Relaxed crystal structures

Ag2NiAlF7 (Imma), relaxed in r2SCAN+U:
{"group": "Imma", "cell": {"a": 7.191, "b": 10.039, "c": 7.599}, "sites": [["Ag", "4a", 0, 0, 0], ["Ag", "4c", 0.25, 0.25, 0.25], ["Ni", "4d", 0.25, 0.25, 0.75], ["Al", "4b", 0, 0, 0.5], ["F", "4e", 0, 0.25, 0.8633], ["F", "8h", 0, 0.0877, 0.2902], ["F", "16j", 0.1807, 0.111, 0.5733]]}

K2Ni3F8 (C2/m), relaxed in r2SCAN+U:
{"group": "C2/m", "cell": {"a": 12.379, "b": 6.194, "c": 5.303, "beta": 108.67}, "sites": [["K", "4i", 0.2735, 0, 0.829], ["Ni", "2a", 0, 0, 0], ["Ni", "4h", 0, 0.2564, 0.5], ["F", "4i", 0.0895, 0, 0.4016], ["F", "4i", 0.4017, 0, 0.54], ["F", "8j", 0.0913, 0.2206, 0.8832]]}

Ag2NiCrF7 (Imma), relaxed in r2SCAN+U:
{"group": "Imma", "cell": {"a": 7.297, "b": 10.263, "c": 7.671}, "sites": [["Ag", "4a", 0, 0, 0], ["Ag", "4c", 0.25, 0.25, 0.25], ["Ni", "4d", 0.25, 0.25, 0.75], ["Cr", "4b", 0, 0, 0.5], ["F", "4e", 0, 0.25, 0.8506], ["F", "8h", 0, 0.092, 0.2816], ["F", "16j", 0.1918, 0.1147, 0.5706]]}

LiNiIrF6 (P42nm), relaxed in r2SCAN+U:
{"group": "P4_2nm", "cell": {"a": 4.649, "c": 9.297}, "sites": [["Li", "2a", 0, 0, 0], ["Ni", "2a", 0, 0, 0.3297], ["Ir", "2a", 0, 0, 0.6659], ["F", "4c", 0.1941, 0.1941, 0.498], ["F", "4c", 0.1946, 0.1946, 0.1645], ["F", "4c", 0.1953, 0.1953, 0.8332]]}

NiGeF6 (R-3), relaxed in r2SCAN+U:
{"group": "R-3", "cell": {"a": 4.914, "c": 13.203}, "sites": [["Ni", "3a", 0, 0, 0], ["Ge", "3b", 0, 0, 0.5], ["F", "18f", 0.0212, 0.382, 0.2454]]}

PbNi2F6 (P-31m), relaxed in r2SCAN+U:
{"group": "P-31m", "cell": {"a": 5.276, "c": 5.284}, "sites": [["Pb", "1a", 0, 0, 0], ["Ni", "2d", "1/3", "2/3", 0.5], ["F", "6k", 0.3665, 0, 0.2907]]}

K2Ni3F8 (R-3m), relaxed in r2SCAN+U:
{"group": "R-3m", "cell": {"a": 6.179, "c": 17.576}, "sites": [["K", "6c", 0, 0, 0.1506], ["Ni", "9e", 0.5, 0, 0], ["F", "6c", 0, 0, 0.3938], ["F", "18h", 0.8155, 0.1845, 0.0605]]}
